Relaxed structures from a DFT study of these cases:
- solid C8H12O8Si (SMILES CC(=O)O[Si](OC(C)=O)(OC(C)=O)OC(C)=O); molecular crystal, 2 formula units per primitive cell
- gaseous C8H12O8Si (SMILES CC(=O)O[Si](OC(C)=O)(OC(C)=O)OC(C)=O); 2 formula units per primitive cell

They can include metastable forms, forms that only their symmetry keeps from distorting, and reference structures, such as a clean host or a free molecule. Many lattices were held, and may come from another functional.

The crystal (C8H12O8Si), relaxed in rev-vdW-DF2 with the lattice free:
{"group": "P-42_1c", "cell": {"a": 7.181, "c": 11.181}, "sites": [["C", "8e", 0.0831, 0.7498, 0.3296], ["C", "8e", 0.1704, 0.6804, 0.9358], ["H", "8e", 0.0594, 0.2103, 0.3535], ["H", "8e", 0.0858, 0.6534, 0.2533], ["H", "8e", 0.1246, 0.16, 0.6986], ["O", "8e", 0.0829, 0.8442, 0.9046], ["O", "8e", 0.1295, 0.6788, 0.5397], ["Si", "2a", 0, 0, 0]]}

A free molecule (8 C, 12 H, 8 O and 1 Si atoms), relaxed in rev-vdW-DF2:
29
pbc="F F F"
H -3.319 1.48 -3.132
H -3.642 1.677 -1.367
H -3.639 0.057 -2.078
H 0.448 -2.09 4.295
H -0.876 -2.638 3.196
H -0.967 -1.036 3.944
H 0.968 -3.106 -3.526
H 1.642 -1.438 -3.578
H 2.304 -2.602 -2.421
H 1.903 3.716 2.363
H 2.964 2.418 1.712
H 2.213 3.563 0.591
O -0.796 1.119 -2.633
O 1.637 -0.94 2.292
O -0.779 -2.208 -1.826
O -0.063 2.029 2.167
O -1.481 0.475 -0.568
O -0.421 -0.879 1.339
O 0.9 -0.877 -1.079
O 1.002 1.281 0.308
C -1.705 0.906 -1.855
C 0.446 -1.174 2.365
C 0.372 -1.828 -1.921
C 0.887 2.096 1.411
C -3.169 1.051 -2.136
C -0.272 -1.782 3.53
C 1.381 -2.287 -2.928
C 2.06 3.019 1.534
Si 0 0 0

A free molecule (8 C, 12 H, 8 O and 1 Si atoms), relaxed in rev-vdW-DF2:
29
pbc="F F F"
H 2.497 -3.635 1.892
H 3.356 -2.095 1.508
H 2.788 -3.132 0.19
H -1.749 3.682 2.533
H -0.068 3.109 2.819
H -1.426 2.119 3.377
H 1.927 3.515 -2.638
H 1.527 1.947 -3.437
H 0.22 3.018 -2.909
H -2.674 -3.561 -1.787
H -2.939 -2.995 -0.1
H -3.457 -1.971 -1.448
O 0.215 -2.404 1.731
O -1.635 2.468 0.239
O 1.755 2.376 -0.31
O -0.335 -2.44 -1.66
O 1.312 -0.921 0.409
O -0.374 0.923 1.321
O 0.418 0.865 -1.348
O -1.356 -0.867 -0.383
C 1.242 -2.061 1.177
C -1.096 2.093 1.262
C 1.197 1.999 -1.322
C -1.343 -2.031 -1.117
C 2.554 -2.783 1.207
C -1.099 2.803 2.581
C 1.233 2.669 -2.661
C -2.689 -2.688 -1.127
Si 0 0 0
